Relaxed structures: FrTl2Cl3

In FrTl2Cl3, a fraction x of the Tl atoms was replaced by In. Every composition used one cell of 12 atoms with 4 of these sites, and the atoms and the lattice relaxed.

FrTl2Cl3 (I4/mmm), relaxed in r2SCAN+SOC:
{"group": "I4/mmm", "cell": {"a": 4.762, "c": 19.898}, "sites": [["Cl", "2b", 0, 0, 0.5], ["Cl", "4e", 0, 0, 0.1783], ["Fr", "2a", 0, 0, 0], ["Tl", "4e", 0, 0, 0.3302]]}

Fr2Tl3InCl6 (Amm2), relaxed in r2SCAN+SOC (doubtful: the cells may differ in a second way, such as a distortion that only some of them made, so their differences needn't come from the stated change):
{"group": "Amm2", "cell": {"a": 6.54, "b": 6.69, "c": 20.639}, "sites": [["Cl", "2a", 0, 0, 0.1932], ["Cl", "2a", 0, 0, 0.5357], ["Cl", "2a", 0, 0, 0.8354], ["Cl", "2b", 0.5, 0, 0.3094], ["Cl", "2b", 0.5, 0, 0.6639], ["Cl", "2b", 0.5, 0, 0.9671], ["Fr", "2a", 0, 0, 0.0093], ["Fr", "2b", 0.5, 0, 0.4882], ["In", "2a", 0, 0, 0.3285], ["Tl", "2a", 0, 0, 0.68], ["Tl", "2b", 0.5, 0, 0.1689], ["Tl", "2b", 0.5, 0, 0.8205]]}

FrTlInCl3 (Cmmm), relaxed in PBEsol:
{"group": "Cmmm", "cell": {"a": 6.634, "b": 19.538, "c": 6.633}, "sites": [["Cl", "2b", 0, 0.5, 0], ["Cl", "2d", 0, 0, 0.5], ["Cl", "4i", 0, 0.1799, 0], ["Cl", "4j", 0, 0.3224, 0.5], ["Fr", "2a", 0, 0, 0], ["Fr", "2c", 0, 0.5, 0.5], ["In", "4i", 0, 0.3289, 0], ["Tl", "4j", 0, 0.1691, 0.5]]}

FrTlInCl3 (Cmmm), relaxed in r2SCAN+SOC:
{"group": "Cmmm", "cell": {"a": 6.743, "b": 19.885, "c": 6.742}, "sites": [["Cl", "2b", 0, 0.5, 0], ["Cl", "2d", 0, 0, 0.5], ["Cl", "4i", 0, 0.1822, 0], ["Cl", "4j", 0, 0.3205, 0.5], ["Fr", "2a", 0, 0, 0], ["Fr", "2c", 0, 0.5, 0.5], ["In", "4i", 0, 0.3276, 0], ["Tl", "4j", 0, 0.1695, 0.5]]}

Fr2TlIn3Cl6 (Amm2), relaxed in PBEsol (doubtful: the cells may differ in a second way, such as a distortion that only some of them made, so their differences needn't come from the stated change):
{"group": "Amm2", "cell": {"a": 6.396, "b": 6.563, "c": 20.472}, "sites": [["Cl", "2a", 0, 0, 0.1923], ["Cl", "2a", 0, 0, 0.5358], ["Cl", "2a", 0, 0, 0.8366], ["Cl", "2b", 0.5, 0, 0.3092], ["Cl", "2b", 0.5, 0, 0.6631], ["Cl", "2b", 0.5, 0, 0.9595], ["Fr", "2a", 0, 0, 0.0102], ["Fr", "2b", 0.5, 0, 0.4901], ["In", "2a", 0, 0, 0.3291], ["In", "2b", 0.5, 0, 0.1729], ["In", "2b", 0.5, 0, 0.8201], ["Tl", "2a", 0, 0, 0.681]]}

Fr2TlIn3Cl6 (Amm2), relaxed in r2SCAN+SOC (doubtful: the cells may differ in a second way, such as a distortion that only some of them made, so their differences needn't come from the stated change):
{"group": "Amm2", "cell": {"a": 6.458, "b": 6.684, "c": 20.789}, "sites": [["Cl", "2a", 0, 0, 0.1973], ["Cl", "2a", 0, 0, 0.5384], ["Cl", "2a", 0, 0, 0.8379], ["Cl", "2b", 0.5, 0, 0.3052], ["Cl", "2b", 0.5, 0, 0.6608], ["Cl", "2b", 0.5, 0, 0.9564], ["Fr", "2a", 0, 0, 0.012], ["Fr", "2b", 0.5, 0, 0.488], ["In", "2a", 0, 0, 0.3306], ["In", "2b", 0.5, 0, 0.1719], ["In", "2b", 0.5, 0, 0.8195], ["Tl", "2a", 0, 0, 0.6821]]}

FrIn2Cl3 (I4/mmm), relaxed in r2SCAN:
{"group": "I4/mmm", "cell": {"a": 4.778, "c": 19.897}, "sites": [["Cl", "2b", 0, 0, 0.5], ["Cl", "4e", 0, 0, 0.1837], ["Fr", "2a", 0, 0, 0], ["In", "4e", 0, 0, 0.3279]]}

FrIn2Cl3 (I4/mmm), relaxed in PBEsol:
{"group": "I4/mmm", "cell": {"a": 4.689, "c": 19.477}, "sites": [["Cl", "2b", 0, 0, 0.5], ["Cl", "4e", 0, 0, 0.1805], ["Fr", "2a", 0, 0, 0], ["In", "4e", 0, 0, 0.3292]]}

FrIn2Cl3 (I4/mmm), relaxed in r2SCAN+SOC:
{"group": "I4/mmm", "cell": {"a": 4.774, "c": 19.897}, "sites": [["Cl", "2b", 0, 0, 0.5], ["Cl", "4e", 0, 0, 0.1838], ["Fr", "2a", 0, 0, 0], ["In", "4e", 0, 0, 0.3279]]}
